Relaxed crystal structures

Rb2AgBr3 (Pnma), relaxed in HSEsol:
{"group": "Pnma", "cell": {"a": 9.562, "b": 4.606, "c": 18.549}, "sites": [["Rb", "4c", 0.0785, 0.25, 0.2126], ["Rb", "4c", 0.2468, 0.25, 0.9585], ["Ag", "4c", 0.1291, 0.25, 0.6345], ["Br", "4c", 0.0014, 0.25, 0.4002], ["Br", "4c", 0.1859, 0.25, 0.7756], ["Br", "4c", 0.3805, 0.25, 0.5727]]}

Rb2AgI3 (Pnma), relaxed in HSEsol:
{"group": "Pnma", "cell": {"a": 10.208, "b": 4.849, "c": 19.829}, "sites": [["Rb", "4c", 0.0795, 0.25, 0.2113], ["Rb", "4c", 0.2534, 0.25, 0.958], ["Ag", "4c", 0.1361, 0.25, 0.6361], ["I", "4c", -0.0042, 0.25, 0.398], ["I", "4c", 0.1869, 0.25, 0.7761], ["I", "4c", 0.381, 0.25, 0.5712]]}

Cs2AgI3 (Pnma), relaxed in HSEsol:
{"group": "Pnma", "cell": {"a": 14.537, "b": 4.932, "c": 15.136}, "sites": [["Cs", "4c", 0.1765, 0.25, 0.4815], ["Cs", "4c", 0.5119, 0.25, 0.6765], ["Ag", "4c", 0.2563, 0.25, 0.1933], ["I", "4c", 0.1344, 0.25, 0.0494], ["I", "4c", 0.4412, 0.25, 0.1377], ["I", "4c", 0.2744, 0.25, 0.7866]]}

Cs2AgIBr2 (Pnma), relaxed in HSEsol:
{"group": "Pnma", "cell": {"a": 13.918, "b": 4.833, "c": 14.456}, "sites": [["Cs", "4c", 0.1685, 0.25, 0.4971], ["Cs", "4c", 0.5088, 0.25, 0.6666], ["Ag", "4c", 0.2588, 0.25, 0.2006], ["Br", "4c", 0.142, 0.25, 0.053], ["Br", "4c", 0.4437, 0.25, 0.1474], ["I", "4c", 0.2765, 0.25, 0.7955]]}

Rb2AgIBr2 (Pnma), relaxed in HSEsol:
{"group": "Pnma", "cell": {"a": 13.263, "b": 4.73, "c": 14.047}, "sites": [["Rb", "4c", 0.1712, 0.25, 0.5057], ["Rb", "4c", 0.5104, 0.25, 0.669], ["Ag", "4c", 0.2548, 0.25, 0.2068], ["Br", "4c", 0.1328, 0.25, 0.0554], ["Br", "4c", 0.446, 0.25, 0.1461], ["I", "4c", 0.2829, 0.25, 0.8076]]}

Cs2AgIBr2 (Pnma), relaxed in HSEsol:
{"group": "Pnma", "cell": {"a": 13.982, "b": 4.769, "c": 14.494}, "sites": [["Cs", "4c", 0.1887, 0.25, 0.4747], ["Cs", "4c", 0.5106, 0.25, 0.6699], ["Ag", "4c", 0.2544, 0.25, 0.1944], ["Br", "4c", 0.1331, 0.25, 0.0512], ["I", "4c", 0.443, 0.25, 0.135], ["Br", "4c", 0.2754, 0.25, 0.7841]]}

Cs2AgIBr2 (Pnma), relaxed in HSEsol:
{"group": "Pnma", "cell": {"a": 10.09, "b": 4.87, "c": 19.531}, "sites": [["Cs", "4c", 0.0878, 0.25, 0.2105], ["Cs", "4c", 0.2303, 0.25, 0.9543], ["Ag", "4c", 0.1339, 0.25, 0.6353], ["I", "4c", -0.0101, 0.25, 0.4005], ["Br", "4c", 0.177, 0.25, 0.7712], ["Br", "4c", 0.3745, 0.25, 0.5742]]}

Cs2AgI3 (Pnma), relaxed in HSEsol:
{"group": "Pnma", "cell": {"a": 10.534, "b": 5.012, "c": 20.494}, "sites": [["Cs", "4c", 0.084, 0.25, 0.2092], ["Cs", "4c", 0.2588, 0.25, 0.9545], ["Ag", "4c", 0.1427, 0.25, 0.6366], ["I", "4c", -0.019, 0.25, 0.3941], ["I", "4c", 0.1818, 0.25, 0.7731], ["I", "4c", 0.3768, 0.25, 0.5704]]}

CsRbAgIBr2 (Pnma), relaxed in HSEsol:
{"group": "Pnma", "cell": {"a": 9.998, "b": 4.723, "c": 19.462}, "sites": [["Rb", "4c", 0.0816, 0.25, 0.2149], ["Cs", "4c", 0.2283, 0.25, 0.9582], ["Ag", "4c", 0.1355, 0.25, 0.6384], ["I", "4c", -0.0043, 0.25, 0.3993], ["Br", "4c", 0.1836, 0.25, 0.7736], ["Br", "4c", 0.3816, 0.25, 0.582]]}

Cs2AgIBr2 (Pnma), relaxed in HSEsol:
{"group": "Pnma", "cell": {"a": 10.204, "b": 4.795, "c": 19.771}, "sites": [["Cs", "4c", 0.0797, 0.25, 0.217], ["Cs", "4c", 0.2721, 0.25, 0.9487], ["Ag", "4c", 0.1459, 0.25, 0.6367], ["Br", "4c", -0.0218, 0.25, 0.394], ["Br", "4c", 0.1801, 0.25, 0.7711], ["I", "4c", 0.3823, 0.25, 0.5689]]}

Cs2AgIBr2 (Cmc21), relaxed in HSEsol:
{"group": "Cmc2_1", "cell": {"a": 15.429, "b": 10.396, "c": 7.229}, "sites": [["Cs", "8b", 0.1634, 0.6592, 0.5], ["Ag", "4a", 0, 0.166, 0.5603], ["Br", "8b", 0.1379, 0.3219, 0.4968], ["I", "4a", 0, 0.0902, 0.9346]]}
